Relaxed surfaces of Na3SC6 (Immm)

Miller indices refer to the conventional cell with roughly a = 4.3 Å, b = 7.5 Å, c = 15.6 Å. A slab's termination, or an adsorbate's site, needn't be the most stable one. Unless it was free, the lattice is the bulk crystal's, which may come from another functional.

A (001) slab (24 C, 12 Na and 4 S atoms), relaxed in PBEsol with the first 20 atoms held:
40
Lattice="4.3032 0 0 0 7.511 0 0 0 30.2344" pbc="T T F"
C 1.436 0 12.687
C 2.867 0 12.687
C 0.721 1.255 12.687
C 3.582 1.255 12.687
C 1.431 2.511 12.687
C 2.872 2.511 12.687
C 0.717 3.756 12.687
C 3.586 3.756 12.687
C 1.431 5 12.687
C 2.872 5 12.687
C 0.721 6.256 12.687
C 3.582 6.256 12.687
Na 0 0 14.986
Na 2.152 2.316 15.249
Na 2.152 5.195 15.249
S 0 3.756 16.482
S 2.152 0 16.73
Na 0 1.44 17.963
Na 0 6.071 17.963
Na 2.152 3.756 18.226
Na 0 1.663 7.511
Na 0 5.848 7.511
S 2.152 0 8.477
S 0 3.756 9.12
Na 2.152 2.347 9.978
Na 2.152 5.164 9.978
Na 0 0 10.3
C 1.432 2.498 20.541
C 2.872 2.498 20.541
C 1.432 5.013 20.541
C 2.872 5.013 20.541
C 1.433 0 20.558
C 2.871 0 20.558
C 0.719 1.245 20.555
C 3.584 1.245 20.555
C 0.716 3.756 20.555
C 3.587 3.756 20.555
C 0.719 6.266 20.555
C 3.584 6.266 20.555
Na 2.152 3.756 22.986

A (001) slab (48 C, 24 Na and 8 S atoms), relaxed in PBEsol with the first 40 atoms held:
80
Lattice="4.3032 0 0 0 15.022 0 0 0 30.4976" pbc="T T F"
C 1.434 0 12.95
C 2.869 0 12.95
C 0.721 1.245 12.95
C 3.582 1.245 12.95
C 1.431 2.5 12.95
C 2.873 2.5 12.95
C 0.715 3.756 12.95
C 3.588 3.756 12.95
C 1.431 5.011 12.95
C 2.873 5.011 12.95
C 0.721 6.266 12.95
C 3.582 6.266 12.95
C 1.434 7.511 12.95
C 2.869 7.511 12.95
C 0.721 8.756 12.95
C 3.582 8.756 12.95
C 1.431 10.011 12.95
C 2.873 10.011 12.95
C 0.715 11.267 12.95
C 3.588 11.267 12.95
C 1.431 12.522 12.95
C 2.873 12.522 12.95
C 0.721 13.777 12.95
C 3.582 13.777 12.95
Na 2.152 3.756 15.249
Na 2.152 11.267 15.249
Na 0 1.44 15.512
Na 0 6.071 15.512
Na 0 8.951 15.512
Na 0 13.582 15.512
S 2.152 0 16.746
S 2.152 7.511 16.746
S 0 3.756 16.993
S 0 11.267 16.993
Na 2.152 2.316 18.226
Na 2.152 5.195 18.226
Na 2.152 9.827 18.226
Na 2.152 12.706 18.226
Na 0 0 18.49
Na 0 7.511 18.49
Na 0 0 7.181
Na 2.152 2.366 7.692
Na 2.152 12.656 7.692
Na 2.152 5.497 7.769
Na 2.152 9.525 7.769
S 0 3.797 8.807
S 0 11.225 8.807
S 2.152 0 9.118
S 2.152 7.511 9.437
Na 0 1.447 10.295
Na 0 6.119 10.299
Na 0 8.903 10.299
Na 0 13.575 10.295
Na 2.152 3.858 10.601
Na 2.152 11.164 10.601
C 1.437 0 20.819
C 2.866 0 20.819
C 0.719 1.258 20.807
C 3.585 1.258 20.807
C 1.434 2.513 20.82
C 2.869 2.513 20.82
C 0.718 3.76 20.82
C 3.586 3.76 20.82
C 1.432 5.006 20.814
C 2.871 5.006 20.814
C 0.719 6.259 20.799
C 3.584 6.259 20.799
C 1.435 7.511 20.805
C 2.869 7.511 20.805
C 0.719 8.763 20.799
C 3.584 8.763 20.799
C 1.432 10.016 20.814
C 2.871 10.016 20.814
C 0.718 11.263 20.82
C 3.586 11.263 20.82
C 1.434 12.509 20.82
C 2.869 12.509 20.82
C 0.719 13.764 20.807
C 3.585 13.764 20.807
Na 0 0 23.261
